Relaxed structures: P3121 Se(10-10) on P212121 As2O5(101)

4 cells of Se(10-10) on 1 of As2O5(101), with [1-210] along [010]; the film is strained by −1.7% and −2.4% in the plane and +2.6% along its normal. The learned potential PET-MAD placed the film on the substrate, for up to three pairs of terminations. DFT then relaxed up to 6 Å on each side of the interface, with the rest of the substrate held and the rest of the film rigid, and the same atoms of each slab alone.

The strained slab of P3121 Se(10-10) alone (Se72), relaxed in r2SCAN+rVV10:
72
Lattice="8.477 0 0 0 9.8183 0 0 0 34.56" pbc="T T F"
Se 3.534 0.227 6.703
Se 7.773 0.227 6.705
Se 3.531 5.137 6.701
Se 7.773 5.136 6.704
Se 2.091 1.893 7.551
Se 6.329 1.893 7.551
Se 2.089 6.802 7.552
Se 6.328 6.801 7.55
Se 7.787 3.549 8.449
Se 3.548 3.55 8.447
Se 3.549 8.458 8.448
Se 7.784 8.458 8.45
Se 1.435 0.39 10.651
Se 5.674 0.39 10.651
Se 1.435 5.299 10.651
Se 5.674 5.3 10.651
Se 4.208 2.044 11.529
Se 8.445 2.044 11.53
Se 4.207 6.954 11.529
Se 8.445 6.953 11.53
Se 1.449 3.697 12.405
Se 5.688 3.697 12.405
Se 1.449 8.606 12.405
Se 5.688 8.606 12.405
Se 3.567 0.415 14.494
Se 7.806 0.415 14.494
Se 3.567 5.324 14.494
Se 7.806 5.324 14.494
Se 2.081 2.052 15.372
Se 6.32 2.052 15.372
Se 2.081 6.961 15.372
Se 6.32 6.961 15.372
Se 3.569 3.697 16.235
Se 7.807 3.697 16.235
Se 3.569 8.606 16.235
Se 7.807 8.606 16.235
Se 1.448 0.415 18.324
Se 5.686 0.415 18.324
Se 1.448 5.324 18.324
Se 5.686 5.324 18.324
Se 4.201 2.052 19.202
Se 8.439 2.052 19.202
Se 4.201 6.961 19.202
Se 8.439 6.961 19.202
Se 1.449 3.697 20.065
Se 5.688 3.697 20.065
Se 1.449 8.606 20.065
Se 5.688 8.606 20.065
Se 3.567 0.415 22.154
Se 7.806 0.415 22.154
Se 3.567 5.324 22.154
Se 7.806 5.324 22.154
Se 2.081 2.052 23.032
Se 6.32 2.052 23.032
Se 2.081 6.961 23.032
Se 6.32 6.961 23.032
Se 3.532 3.715 23.891
Se 7.77 3.715 23.891
Se 3.532 8.624 23.891
Se 7.77 8.624 23.891
Se 1.389 0.568 26.14
Se 5.627 0.568 26.14
Se 1.389 5.477 26.14
Se 5.627 5.477 26.14
Se 4.183 2.201 27.071
Se 8.421 2.201 27.071
Se 4.183 7.11 27.071
Se 8.421 7.11 27.071
Se 1.379 3.869 27.878
Se 5.618 3.869 27.878
Se 1.379 8.778 27.878
Se 5.618 8.778 27.878
